Relaxed structures: Pt(001) on Sc2O3(110) (bixbyite structure)

The metal film is strained to fit the substrate, and the learned potential PET-MAD placed it. DFT then relaxed the substrate's upper half and the film's two nearest planes, with the rest of the film rigid.

The substrate's slab alone (48 O and 32 Sc atoms), relaxed in r2SCAN+rVV10:
80
Lattice="-2.8328 8.0123 0 -8.4983 0 0 0 0 31.7143" pbc="T T F"
O -3.142 1.201 5.5
O -3.72 6.732 5.508
Sc -7.443 5.086 5.617
O -8.065 7.026 5.58
O -6.386 3.327 5.669
Sc -4.467 2.662 5.793
O -9.337 4.728 5.83
Sc -10.151 6.725 5.796
O -7.642 0.672 5.874
Sc -1.221 0.722 5.96
O -3.653 3.979 7
Sc -6.903 7.855 7.01
Sc -7.137 2.012 7.245
O -6.36 5.746 7.156
O -9.188 2.316 7.304
Sc -4.261 5.977 7.326
O -5.024 1.665 7.42
Sc -1.625 4.112 7.621
O -2.196 6.198 7.683
O -4.843 7.965 7.674
O -7.681 0.731 8.933
Sc -4.477 3.147 8.887
O -7.677 7.304 8.915
O -6.605 3.238 8.996
Sc -1.202 1.279 9.107
Sc -6.884 5.287 9.134
O -8.908 4.862 9.195
O -2.437 3.002 9.269
O -4.722 5.174 9.267
Sc -9.705 6.878 9.362
O -2.162 0.096 10.507
Sc -6.889 1.864 10.559
O -4.737 2.042 10.587
Sc -1.422 4.009 10.836
O -2.42 5.863 10.77
Sc -7.082 8.01 10.808
O -8.91 2.149 10.91
O -6.601 5.97 11.083
Sc -4.452 6.153 11.085
O -9.168 7.912 11.157
Sc -1.623 1.147 12.319
O -6.604 2.821 12.402
O -8.908 4.99 12.41
O -2.429 3.139 12.473
Sc -4.459 2.721 12.59
Sc -10.119 6.715 12.57
O -3.655 0.722 12.72
O -4.739 4.774 12.662
O -3.655 7.283 12.732
Sc -6.884 4.873 12.848
O -0.678 1.776 14.045
O -9.3 7.995 13.977
Sc -9.713 3.85 14.051
Sc -7.085 2.002 14.259
Sc -4.259 6.008 14.293
O -6.333 6.34 14.259
O -2.172 5.66 14.366
Sc -4.47 0.152 14.513
O -5.009 2.231 14.574
O -7.677 4.009 14.651
Sc -10.151 7.106 15.805
O -2.044 3.248 15.867
O -4.857 4.715 15.919
O -3.761 7.242 15.9
O -7.569 1.198 16.133
Sc -1.217 1.267 16.063
Sc -6.862 5.294 16.142
O -3.283 0.88 16.156
O -8.081 7.011 16.218
Sc -4.114 2.84 16.459
O -7.792 4.085 17.477
Sc -4.012 5.781 17.463
O -10.416 5.99 17.459
Sc -1.465 3.984 17.646
Sc -7.094 7.987 17.61
O -5.344 1.708 17.816
Sc -7.347 2.216 17.805
O -5.894 6.429 17.837
O -0.846 1.958 17.983
O -3.442 3.921 18.063

The strained film alone (36 Pt atoms), relaxed in r2SCAN+rVV10:
36
Lattice="-2.8328 8.0123 0 -8.4983 0 0 0 0 31.7143" pbc="T T F"
Pt -3.429 0.679 20.285
Pt -0.911 1.569 20.285
Pt -6.891 2.459 20.285
Pt -4.373 3.35 20.285
Pt -1.855 4.24 20.285
Pt -7.835 5.13 20.285
Pt -5.317 6.021 20.285
Pt -2.799 6.911 20.285
Pt -8.78 7.801 20.285
Pt -7.677 0.681 22.221
Pt -5.159 1.571 22.221
Pt -2.641 2.462 22.221
Pt -8.622 3.352 22.221
Pt -6.104 4.242 22.221
Pt -3.586 5.132 22.221
Pt -9.566 6.023 22.221
Pt -7.048 6.913 22.221
Pt -4.53 7.803 22.221
Pt -3.427 0.684 24.177
Pt -0.909 1.575 24.177
Pt -6.889 2.465 24.177
Pt -4.371 3.355 24.177
Pt -1.853 4.245 24.177
Pt -7.834 5.136 24.177
Pt -5.316 6.026 24.177
Pt -2.798 6.916 24.177
Pt -8.778 7.806 24.177
Pt -7.676 0.684 26.14
Pt -5.158 1.574 26.14
Pt -2.64 2.465 26.14
Pt -8.621 3.355 26.14
Pt -6.102 4.245 26.14
Pt -3.584 5.136 26.14
Pt -9.565 6.026 26.14
Pt -7.047 6.916 26.14
Pt -4.529 7.806 26.14
